Relaxed structures from a DFT study of Ta on Ir's site at the 1/2⟨110⟩ edge dislocation in Ir (Fm-3m)

They can include metastable forms and reference structures, such as a clean host or a free molecule. Learned potentials proposed many of the starting structures, and made any amorphous part.

The defect in the dipole's cell (Ir743Ta), relaxed in PBEsol with the first 502 atoms held:
744
Lattice="42.242 0 0 0.0701 26.5451 2.3458 0 0 9.383" pbc="T T T"
Ir 19.674 1.133 0.743
Ir 2.668 1.22 0.73
Ir 16.853 1.278 0.72
Ir 5.489 1.352 0.706
Ir 8.315 1.439 0.677
Ir 11.181 1.449 0.669
Ir 14.026 1.4 0.69
Ir 28.224 7.383 0.734
Ir 30.926 7.353 0.733
Ir 33.63 7.372 0.733
Ir 36.332 7.435 0.734
Ir 25.526 7.457 0.736
Ir 39.026 7.532 0.736
Ir 22.84 7.565 0.741
Ir 41.702 7.654 0.747
Ir 33.708 0.748 0.805
Ir 36.507 0.834 0.788
Ir 39.303 0.955 0.769
Ir 42.103 1.085 0.75
Ir 20.177 7.7 0.76
Ir 2.107 7.796 0.775
Ir 17.555 7.863 0.803
Ir 4.707 7.96 0.83
Ir 7.276 8.044 0.896
Ir 9.841 8.022 0.949
Ir 12.414 8.031 0.931
Ir 14.977 8.009 0.867
Ir 6.8 3.602 1.431
Ir 9.733 3.622 1.377
Ir 12.665 3.618 1.392
Ir 26.747 3.003 1.547
Ir 23.969 3.109 1.533
Ir 37.836 3.08 1.538
Ir 21.181 3.238 1.515
Ir 40.616 3.198 1.523
Ir 1.162 3.329 1.503
Ir 18.383 3.382 1.49
Ir 3.962 3.468 1.474
Ir 15.565 3.534 1.456
Ir 34.949 9.616 1.505
Ir 37.622 9.698 1.511
Ir 40.283 9.813 1.522
Ir 0.686 9.95 1.541
Ir 40.096 16.521 1.542
Ir 29.52 2.937 1.554
Ir 32.292 2.931 1.555
Ir 35.063 2.984 1.55
Ir 18.97 10.005 1.554
Ir 3.313 10.1 1.57
Ir 5.931 10.223 1.606
Ir 13.737 10.248 1.623
Ir 16.351 10.158 1.589
Ir 8.541 10.271 1.633
Ir 11.137 10.272 1.638
Ir 0.492 16.664 1.564
Ir 3.149 16.787 1.577
Ir 5.818 16.881 1.584
Ir 8.494 16.936 1.588
Ir 11.169 16.945 1.59
Ir 13.844 16.908 1.586
Ir 8.284 5.759 2.011
Ir 11.192 5.761 1.983
Ir 14.15 5.728 2.069
Ir 17.116 5.632 2.23
Ir 5.264 5.703 2.182
Ir 30.916 5.138 2.314
Ir 25.435 5.249 2.306
Ir 28.178 5.171 2.312
Ir 33.652 5.159 2.313
Ir 36.393 5.227 2.308
Ir 39.138 5.327 2.3
Ir 22.684 5.359 2.296
Ir 41.892 5.447 2.288
Ir 19.923 5.49 2.277
Ir 2.424 5.579 2.26
Ir 36.253 11.873 2.282
Ir 38.904 11.98 2.296
Ir 41.544 12.115 2.315
Ir 1.937 12.261 2.339
Ir 38.68 18.671 2.3
Ir 41.312 18.822 2.337
Ir 40.864 25.39 2.347
Ir 1.424 25.523 2.329
Ir 4.221 25.648 2.309
Ir 18.241 25.573 2.321
Ir 7.017 25.749 2.291
Ir 15.44 25.696 2.301
Ir 9.823 25.798 2.282
Ir 12.638 25.779 2.285
Ir 17.726 12.317 2.352
Ir 4.569 12.395 2.368
Ir 15.094 12.433 2.383
Ir 7.204 12.476 2.398
Ir 9.835 12.503 2.415
Ir 12.462 12.49 2.409
Ir 1.739 18.95 2.353
Ir 4.428 19.056 2.357
Ir 7.128 19.131 2.358
Ir 15.235 19.091 2.356
Ir 9.832 19.166 2.358
Ir 12.534 19.152 2.358
Ir 38.052 25.254 2.368
Ir 6.901 1.404 3.036
Ir 12.611 1.437 3.022
Ir 9.741 1.451 3.015
Ir 35.109 0.785 3.143
Ir 37.904 0.892 3.124
Ir 40.702 1.019 3.105
Ir 1.263 1.153 3.086
Ir 18.266 1.205 3.077
Ir 4.078 1.289 3.065
Ir 15.44 1.345 3.052
Ir 26.874 7.415 3.08
Ir 29.575 7.362 3.079
Ir 32.278 7.357 3.079
Ir 34.981 7.399 3.079
Ir 24.181 7.507 3.083
Ir 37.68 7.48 3.08
Ir 21.505 7.63 3.094
Ir 40.367 7.59 3.086
Ir 0.788 7.722 3.104
Ir 18.86 7.777 3.123
Ir 3.413 7.877 3.145
Ir 37.529 14.145 3.074
Ir 40.161 14.284 3.102
Ir 0.554 14.429 3.126
Ir 3.196 14.561 3.144
Ir 16.465 14.604 3.149
Ir 0.226 21.094 3.146
Ir 2.979 21.211 3.135
Ir 5.723 21.307 3.128
Ir 13.938 21.339 3.125
Ir 8.463 21.368 3.123
Ir 11.2 21.38 3.123
Ir 16.264 7.949 3.179
Ir 5.994 8.019 3.209
Ir 13.695 8.034 3.247
Ir 5.849 14.661 3.157
Ir 8.505 14.715 3.168
Ir 11.159 14.723 3.171
Ir 13.813 14.687 3.163
Ir 39.701 20.963 3.17
Ir 8.557 8.041 3.273
Ir 11.129 8.018 3.297
Ir 8.262 3.624 3.741
Ir 11.193 3.619 3.722
Ir 19.783 3.308 3.849
Ir 2.56 3.398 3.836
Ir 5.374 3.54 3.803
Ir 16.979 3.456 3.82
Ir 14.134 3.597 3.773
Ir 33.611 9.59 3.849
Ir 30.906 2.926 3.9
Ir 28.134 2.964 3.897
Ir 33.677 2.951 3.899
Ir 36.449 3.028 3.89
Ir 25.36 3.052 3.886
Ir 39.225 3.137 3.877
Ir 22.576 3.172 3.871
Ir 42.009 3.262 3.859
Ir 36.286 9.652 3.853
Ir 38.954 9.752 3.861
Ir 20.285 9.927 3.886
Ir 41.608 9.879 3.876
Ir 2.001 10.024 3.9
Ir 17.659 10.085 3.916
Ir 4.623 10.17 3.934
Ir 38.783 16.446 3.872
Ir 41.413 16.594 3.9
Ir 1.818 16.728 3.917
Ir 4.482 16.838 3.927
Ir 7.156 16.914 3.933
Ir 9.832 16.946 3.935
Ir 12.507 16.933 3.934
Ir 15.18 16.873 3.929
Ir 40.962 23.214 3.93
Ir 1.507 23.342 3.911
Ir 4.286 23.459 3.897
Ir 7.058 23.548 3.886
Ir 15.374 23.501 3.892
Ir 9.83 23.593 3.882
Ir 12.601 23.575 3.884
Ir 15.043 10.213 3.953
Ir 7.238 10.257 3.968
Ir 9.84 10.274 3.984
Ir 12.435 10.265 3.979
Ir 38.165 23.075 3.957
Ir 9.744 5.763 4.33
Ir 6.777 5.737 4.43
Ir 12.648 5.752 4.35
Ir 15.676 5.691 4.517
Ir 24.061 5.301 4.647
Ir 37.765 5.274 4.65
Ir 21.305 5.423 4.634
Ir 40.514 5.385 4.641
Ir 1.031 5.513 4.623
Ir 3.833 5.646 4.58
Ir 18.526 5.561 4.604
Ir 37.58 11.921 4.634
Ir 5.619 25.703 4.646
Ir 14.04 25.745 4.637
Ir 8.418 25.781 4.63
Ir 11.232 25.798 4.628
Ir 29.547 5.148 4.66
Ir 32.284 5.142 4.66
Ir 26.807 5.205 4.655
Ir 35.022 5.188 4.657
Ir 40.225 12.045 4.651
Ir 0.62 12.187 4.672
Ir 3.253 12.332 4.699
Ir 5.886 12.443 4.729
Ir 16.41 12.382 4.713
Ir 13.778 12.468 4.744
Ir 39.99 18.75 4.668
Ir 0.401 18.888 4.692
Ir 3.081 19.006 4.701
Ir 5.777 19.098 4.703
Ir 13.885 19.127 4.703
Ir 8.48 19.154 4.704
Ir 11.183 19.165 4.704
Ir 36.641 25.188 4.726
Ir 39.46 25.323 4.703
Ir 42.266 25.457 4.684
Ir 2.823 25.587 4.665
Ir 16.84 25.638 4.656
Ir 8.52 12.495 4.755
Ir 11.148 12.501 4.761
Ir 19.675 1.132 5.434
Ir 42.103 1.085 5.442
Ir 2.668 1.22 5.422
Ir 16.853 1.279 5.411
Ir 5.489 1.353 5.398
Ir 8.315 1.439 5.369
Ir 11.181 1.449 5.36
Ir 14.027 1.4 5.381
Ir 28.224 7.383 5.425
Ir 30.926 7.353 5.424
Ir 33.63 7.372 5.425
Ir 36.332 7.435 5.425
Ir 25.526 7.457 5.427
Ir 39.026 7.532 5.428
Ir 22.84 7.565 5.433
Ir 41.702 7.653 5.439
Ir 38.845 14.211 5.434
Ir 33.708 0.748 5.496
Ir 36.507 0.834 5.479
Ir 39.303 0.955 5.46
Ir 20.177 7.7 5.451
Ir 2.107 7.796 5.467
Ir 17.555 7.863 5.494
Ir 4.706 7.96 5.521
Ir 41.478 14.357 5.46
Ir 1.874 14.498 5.481
Ir 4.521 14.617 5.497
Ir 7.177 14.694 5.509
Ir 9.832 14.725 5.517
Ir 12.485 14.711 5.514
Ir 15.139 14.652 5.502
Ir 38.296 20.897 5.538
Ir 41.089 21.03 5.501
Ir 1.604 21.155 5.486
Ir 4.352 21.263 5.477
Ir 7.094 21.343 5.471
Ir 15.309 21.3 5.474
Ir 9.832 21.38 5.468
Ir 12.568 21.366 5.469
Ir 7.276 8.044 5.588
Ir 9.841 8.022 5.641
Ir 12.414 8.031 5.622
Ir 14.977 8.009 5.559
Ir 15.564 3.534 6.148
Ir 6.8 3.602 6.122
Ir 9.733 3.622 6.068
Ir 12.665 3.618 6.084
Ir 29.52 2.937 6.245
Ir 32.292 2.931 6.246
Ir 26.747 3.003 6.238
Ir 35.063 2.984 6.241
Ir 23.969 3.109 6.225
Ir 37.836 3.08 6.229
Ir 21.181 3.238 6.207
Ir 40.616 3.198 6.214
Ir 1.162 3.329 6.194
Ir 18.384 3.381 6.181
Ir 3.962 3.468 6.166
Ir 34.949 9.616 6.197
Ir 37.622 9.698 6.203
Ir 40.283 9.813 6.213
Ir 0.686 9.95 6.232
Ir 18.97 10.005 6.245
Ir 40.096 16.521 6.234
Ir 2.897 23.403 6.249
Ir 16.763 23.449 6.244
Ir 5.673 23.508 6.236
Ir 13.988 23.544 6.232
Ir 8.444 23.577 6.229
Ir 11.215 23.592 6.228
Ir 3.313 10.1 6.262
Ir 5.931 10.223 6.298
Ir 13.737 10.248 6.314
Ir 16.351 10.158 6.28
Ir 8.541 10.271 6.324
Ir 11.137 10.272 6.33
Ir 0.492 16.664 6.256
Ir 3.149 16.787 6.269
Ir 5.818 16.881 6.276
Ir 8.494 16.936 6.28
Ir 11.169 16.945 6.281
Ir 13.844 16.908 6.277
Ir 39.565 23.145 6.288
Ir 0.115 23.28 6.266
Ir 8.284 5.759 6.702
Ir 11.192 5.761 6.675
Ir 14.15 5.728 6.76
Ir 17.116 5.632 6.922
Ir 5.264 5.703 6.873
Ir 30.916 5.138 7.006
Ir 25.435 5.249 6.998
Ir 28.178 5.17 7.004
Ir 33.652 5.159 7.005
Ir 36.393 5.227 7
Ir 39.138 5.327 6.992
Ir 22.684 5.359 6.987
Ir 41.892 5.447 6.98
Ir 19.923 5.49 6.968
Ir 2.424 5.579 6.952
Ir 36.253 11.873 6.973
Ir 38.904 11.98 6.988
Ir 41.544 12.115 7.006
Ir 1.936 12.261 7.031
Ir 17.726 12.317 7.043
Ir 38.68 18.671 6.992
Ir 41.312 18.822 7.029
Ir 1.739 18.95 7.044
Ir 4.428 19.056 7.048
Ir 7.128 19.131 7.049
Ir 15.235 19.091 7.048
Ir 9.832 19.166 7.05
Ir 12.534 19.152 7.049
Ir 40.864 25.39 7.039
Ir 1.424 25.523 7.02
Ir 4.221 25.648 7.001
Ir 18.241 25.573 7.013
Ir 7.017 25.749 6.983
Ir 15.441 25.696 6.992
Ir 9.823 25.798 6.973
Ir 12.638 25.779 6.977
Ir 4.569 12.395 7.059
Ir 15.094 12.433 7.075
Ir 7.204 12.476 7.089
Ir 9.835 12.503 7.106
Ir 12.462 12.49 7.101
Ir 38.052 25.254 7.06
Ir 15.44 1.345 7.743
Ir 6.901 1.405 7.728
Ir 12.611 1.437 7.714
Ir 9.741 1.451 7.706
Ir 35.109 0.785 7.834
Ir 37.904 0.892 7.816
Ir 40.702 1.019 7.797
Ir 1.264 1.153 7.778
Ir 18.266 1.205 7.769
Ir 4.078 1.289 7.756
Ir 26.874 7.415 7.772
Ir 29.575 7.362 7.77
Ir 32.278 7.357 7.77
Ir 34.981 7.399 7.771
Ir 24.181 7.507 7.775
Ir 37.68 7.48 7.772
Ir 21.505 7.63 7.786
Ir 40.367 7.59 7.777
Ir 0.788 7.722 7.796
Ir 18.86 7.777 7.815
Ir 3.413 7.877 7.837
Ir 37.529 14.145 7.766
Ir 40.161 14.284 7.794
Ir 0.554 14.429 7.817
Ir 3.196 14.561 7.835
Ir 16.465 14.604 7.841
Ir 5.849 14.661 7.849
Ir 0.226 21.094 7.838
Ir 2.979 21.211 7.827
Ir 5.723 21.307 7.819
Ir 13.938 21.339 7.817
Ir 8.463 21.368 7.815
Ir 11.2 21.38 7.814
Ir 16.264 7.949 7.87
Ir 5.994 8.019 7.9
Ir 13.695 8.034 7.938
Ir 8.505 14.715 7.86
Ir 11.159 14.723 7.863
Ir 13.813 14.687 7.855
Ir 39.701 20.963 7.862
Ir 8.558 8.041 7.964
Ir 11.129 8.018 7.988
Ir 8.262 3.625 8.433
Ir 11.194 3.619 8.413
Ir 19.783 3.308 8.541
Ir 2.56 3.398 8.527
Ir 5.374 3.54 8.494
Ir 16.979 3.456 8.511
Ir 14.134 3.597 8.465
Ir 33.611 9.59 8.54
Ir 36.286 9.652 8.545
Ir 30.906 2.926 8.592
Ir 28.134 2.964 8.589
Ir 33.677 2.951 8.591
Ir 36.449 3.028 8.582
Ir 25.359 3.052 8.578
Ir 39.225 3.137 8.568
Ir 22.576 3.172 8.562
Ir 42.009 3.262 8.551
Ir 38.954 9.752 8.553
Ir 20.285 9.927 8.577
Ir 41.608 9.879 8.567
Ir 2.001 10.024 8.591
Ir 17.659 10.085 8.608
Ir 4.623 10.17 8.625
Ir 15.043 10.213 8.644
Ir 38.783 16.446 8.564
Ir 41.413 16.594 8.592
Ir 1.818 16.728 8.609
Ir 4.482 16.838 8.619
Ir 7.156 16.914 8.624
Ir 9.832 16.946 8.627
Ir 12.507 16.933 8.625
Ir 15.18 16.873 8.62
Ir 38.165 23.075 8.649
Ir 40.962 23.214 8.622
Ir 1.507 23.342 8.603
Ir 4.286 23.459 8.588
Ir 7.058 23.548 8.577
Ir 15.374 23.501 8.583
Ir 9.83 23.593 8.574
Ir 12.601 23.575 8.575
Ir 7.238 10.257 8.659
Ir 9.84 10.274 8.675
Ir 12.435 10.265 8.671
Ir 9.744 5.764 9.022
Ir 12.648 5.752 9.041
Ir 6.776 5.737 9.122
Ir 15.676 5.691 9.209
Ir 26.807 5.205 9.347
Ir 35.022 5.188 9.348
Ir 24.061 5.301 9.339
Ir 37.765 5.274 9.342
Ir 21.305 5.423 9.326
Ir 40.515 5.385 9.332
Ir 1.031 5.513 9.315
Ir 3.833 5.646 9.271
Ir 18.526 5.561 9.295
Ir 37.58 11.921 9.326
Ir 40.225 12.045 9.342
Ir 16.84 25.638 9.348
Ir 5.619 25.703 9.337
Ir 14.04 25.745 9.329
Ir 8.418 25.781 9.322
Ir 11.232 25.798 9.319
Ir 29.547 5.148 9.351
Ir 32.284 5.142 9.352
Ir 0.62 12.187 9.363
Ir 3.253 12.332 9.39
Ir 5.886 12.443 9.421
Ir 16.41 12.382 9.404
Ir 8.52 12.495 9.446
Ir 13.777 12.468 9.436
Ir 39.99 18.75 9.36
Ir 0.401 18.888 9.384
Ir 3.081 19.006 9.393
Ir 5.777 19.098 9.395
Ir 13.885 19.127 9.395
Ir 8.48 19.154 9.395
Ir 11.183 19.165 9.395
Ir 36.641 25.188 9.417
Ir 39.46 25.323 9.395
Ir 42.266 25.457 9.375
Ir 2.823 25.587 9.356
Ir 11.148 12.501 9.452
Ir 38.845 14.211 10.126
Ir 41.478 14.357 10.152
Ir 1.874 14.498 10.172
Ir 4.521 14.617 10.188
Ir 7.177 14.694 10.201
Ir 9.832 14.725 10.209
Ir 12.485 14.711 10.206
Ir 15.139 14.652 10.194
Ir 38.296 20.897 10.23
Ir 41.089 21.03 10.192
Ir 1.604 21.155 10.178
Ir 4.352 21.263 10.168
Ir 7.094 21.343 10.162
Ir 15.309 21.3 10.166
Ir 9.832 21.38 10.16
Ir 12.568 21.366 10.161
Ir 2.897 23.403 10.941
Ir 16.763 23.449 10.936
Ir 5.673 23.508 10.928
Ir 13.988 23.544 10.924
Ir 8.444 23.577 10.92
Ir 11.215 23.592 10.92
Ir 39.565 23.145 10.979
Ir 0.115 23.28 10.957
Ir 30.908 0.732 0.817
Ir 28.087 0.763 0.807
Ir 25.287 0.856 0.789
Ir 22.488 0.987 0.765
Ir 29.642 16.268 1.442
Ir 32.244 16.255 1.443
Ir 26.925 9.635 1.504
Ir 29.598 9.582 1.5
Ir 32.273 9.577 1.5
Ir 24.258 9.724 1.513
Ir 21.603 9.851 1.528
Ir 27.04 16.324 1.45
Ir 34.853 16.273 1.469
Ir 24.425 16.399 1.503
Ir 37.471 16.372 1.508
Ir 21.801 16.56 1.538
Ir 19.165 16.707 1.564
Ir 16.51 16.826 1.578
Ir 30.95 18.514 2.122
Ir 25.785 18.542 2.241
Ir 28.37 18.497 2.155
Ir 33.527 18.477 2.167
Ir 36.094 18.517 2.238
Ir 28.288 11.825 2.266
Ir 30.94 11.799 2.261
Ir 33.595 11.813 2.269
Ir 25.634 11.895 2.28
Ir 22.988 12.012 2.297
Ir 20.353 12.16 2.321
Ir 23.212 18.703 2.298
Ir 20.58 18.862 2.338
Ir 21.053 25.431 2.343
Ir 17.918 18.993 2.351
Ir 26.698 25.143 2.398
Ir 29.555 25.105 2.434
Ir 32.409 25.08 2.425
Ir 35.235 25.133 2.397
Ir 23.874 25.28 2.368
Ir 29.628 14.036 3.018
Ir 32.258 14.023 3.018
Ir 34.892 14.055 3.041
Ir 26.687 0.804 3.144
Ir 23.89 0.917 3.123
Ir 21.084 1.059 3.1
Ir 26.999 14.058 3.052
Ir 24.368 14.174 3.07
Ir 21.736 14.321 3.102
Ir 19.105 14.476 3.129
Ir 19.435 21.139 3.146
Ir 16.682 21.255 3.133
Ir 29.493 0.739 3.157
Ir 32.313 0.735 3.158
Ir 36.88 20.833 3.233
Ir 25.011 20.854 3.241
Ir 22.21 21 3.18
Ir 28.116 20.79 3.428
Ir 33.866 20.767 3.409
Ir 30.973 20.763 3.457
Ir 28.261 9.602 3.847
Ir 30.935 9.575 3.845
Ir 25.734 16.339 3.829
Ir 28.345 16.276 3.798
Ir 30.946 16.257 3.787
Ir 33.548 16.255 3.801
Ir 36.162 16.313 3.834
Ir 25.59 9.673 3.854
Ir 22.929 9.784 3.864
Ir 23.113 16.474 3.867
Ir 20.486 16.635 3.9
Ir 17.84 16.771 3.918
Ir 20.948 23.254 3.93
Ir 18.156 23.39 3.907
Ir 26.582 22.941 3.995
Ir 35.338 22.935 3.997
Ir 23.751 23.106 3.967
Ir 29.545 22.93 4.072
Ir 32.424 22.907 4.06
Ir 27.087 18.51 4.53
Ir 29.675 18.515 4.471
Ir 32.246 18.495 4.481
Ir 34.81 18.481 4.546
Ir 29.615 11.805 4.608
Ir 32.268 11.8 4.609
Ir 34.924 11.837 4.62
Ir 24.31 11.946 4.634
Ir 26.961 11.856 4.618
Ir 24.492 18.612 4.612
Ir 37.383 18.586 4.616
Ir 21.668 12.081 4.653
Ir 19.038 12.239 4.681
Ir 21.899 18.785 4.667
Ir 19.253 18.932 4.691
Ir 16.577 19.047 4.7
Ir 25.291 25.203 4.731
Ir 22.459 25.357 4.704
Ir 19.647 25.503 4.678
Ir 28.11 25.107 4.758
Ir 30.981 25.089 4.781
Ir 33.825 25.094 4.759
Ir 28.316 14.046 5.377
Ir 30.944 14.026 5.36
Ir 33.574 14.033 5.373
Ir 25.68 14.117 5.404
Ir 36.211 14.092 5.403
Ir 23.048 14.239 5.43
Ir 30.904 0.729 5.505
Ir 28.089 0.765 5.499
Ir 25.288 0.856 5.479
Ir 22.489 0.986 5.457
Ir 20.421 14.401 5.463
Ir 17.785 14.544 5.485
Ir 20.816 21.07 5.502
Ir 18.059 21.2 5.484
Ir 23.625 20.926 5.556
Ir 26.584 20.811 5.694
Ir 35.39 20.793 5.667
Ir 29.528 20.776 5.79
Ir 32.404 20.758 5.793
Ir 29.648 16.257 6.139
Ir 32.245 16.252 6.139
Ir 26.925 9.636 6.194
Ir 29.598 9.582 6.191
Ir 32.271 9.581 6.193
Ir 24.257 9.724 6.205
Ir 21.605 9.855 6.221
Ir 27.042 16.297 6.155
Ir 34.854 16.273 6.16
Ir 24.42 16.389 6.196
Ir 37.472 16.372 6.199
Ir 21.802 16.557 6.232
Ir 19.165 16.707 6.255
Ir 16.51 16.827 6.269
Ir 25.182 23.008 6.332
Ir 36.759 23.004 6.319
Ir 22.349 23.176 6.291
Ir 19.553 23.325 6.263
Ir 28.044 22.94 6.371
Ir 30.979 22.918 6.417
Ir 33.892 22.903 6.379
Ir 28.373 18.502 6.83
Ir 30.949 18.508 6.81
Ir 25.799 18.513 6.895
Ir 33.528 18.477 6.856
Ir 36.094 18.518 6.928
Ir 28.287 11.823 6.959
Ir 30.939 11.802 6.954
Ir 33.596 11.812 6.96
Ir 25.636 11.893 6.972
Ir 22.988 12.014 6.99
Ir 20.352 12.158 7.011
Ir 23.22 18.7 6.986
Ir 20.584 18.862 7.025
Ir 17.918 18.993 7.042
Ir 21.054 25.43 7.036
Ir 26.703 25.148 7.097
Ir 29.54 25.093 7.117
Ir 32.408 25.082 7.116
Ir 35.235 25.133 7.088
Ir 23.878 25.275 7.058
Ir 29.636 14.017 7.708
Ir 32.26 14.022 7.71
Ir 27.001 14.086 7.733
Ir 34.893 14.054 7.732
Ir 32.314 0.735 7.849
Ir 26.687 0.803 7.836
Ir 23.89 0.919 7.814
Ir 21.085 1.058 7.791
Ir 24.357 14.148 7.758
Ir 21.733 14.319 7.794
Ir 19.104 14.474 7.82
Ir 19.438 21.138 7.837
Ir 16.685 21.255 7.824
Ir 29.496 0.742 7.851
Ir 36.884 20.833 7.923
Ir 22.211 20.994 7.866
Ir 25.115 20.835 7.978
Ir 28.15 20.81 8.089
Ir 33.87 20.769 8.098
Ir 30.97 20.764 8.152
Ir 28.261 9.604 8.539
Ir 30.935 9.575 8.537
Ir 25.591 9.675 8.545
Ir 25.733 16.335 8.522
Ir 28.335 16.297 8.49
Ir 30.943 16.255 8.478
Ir 33.548 16.252 8.491
Ir 36.162 16.313 8.525
Ir 22.929 9.784 8.557
Ir 23.111 16.467 8.556
Ir 20.483 16.633 8.589
Ir 17.839 16.771 8.609
Ir 23.764 23.087 8.647
Ir 20.952 23.253 8.622
Ir 18.158 23.391 8.599
Ir 35.341 22.936 8.688
Ir 26.621 22.95 8.716
Ir 29.546 22.942 8.763
Ir 32.425 22.908 8.754
Ir 29.656 18.507 9.164
Ir 32.252 18.497 9.176
Ir 34.804 18.48 9.236
Ta 27.058 18.632 9.208
Ir 29.613 11.806 9.302
Ir 32.268 11.8 9.301
Ir 34.924 11.837 9.312
Ir 24.311 11.947 9.328
Ir 26.961 11.864 9.31
Ir 21.668 12.083 9.346
Ir 24.489 18.578 9.321
Ir 37.379 18.587 9.308
Ir 19.038 12.238 9.373
Ir 21.882 18.789 9.356
Ir 19.256 18.931 9.382
Ir 16.581 19.047 9.391
Ir 25.29 25.205 9.417
Ir 22.467 25.352 9.391
Ir 19.647 25.503 9.369
Ir 28.121 25.114 9.457
Ir 30.985 25.094 9.47
Ir 33.826 25.094 9.45
Ir 30.942 14.028 10.052
Ir 33.573 14.033 10.065
Ir 25.684 14.125 10.095
Ir 28.314 14.057 10.064
Ir 36.21 14.092 10.094
Ir 23.052 14.243 10.124
Ir 20.421 14.4 10.154
Ir 17.785 14.544 10.177
Ir 23.603 20.918 10.228
Ir 20.818 21.073 10.198
Ir 18.06 21.2 10.176
Ir 35.395 20.792 10.355
Ir 29.525 20.772 10.483
Ir 32.415 20.761 10.481
Ir 26.629 20.861 10.484
Ir 25.135 23.032 11.012
Ir 36.759 23.004 11.012
Ir 22.348 23.179 10.98
Ir 19.552 23.326 10.955
Ir 30.973 22.915 11.106
Ir 33.896 22.903 11.069
Ir 28.116 22.952 11.092
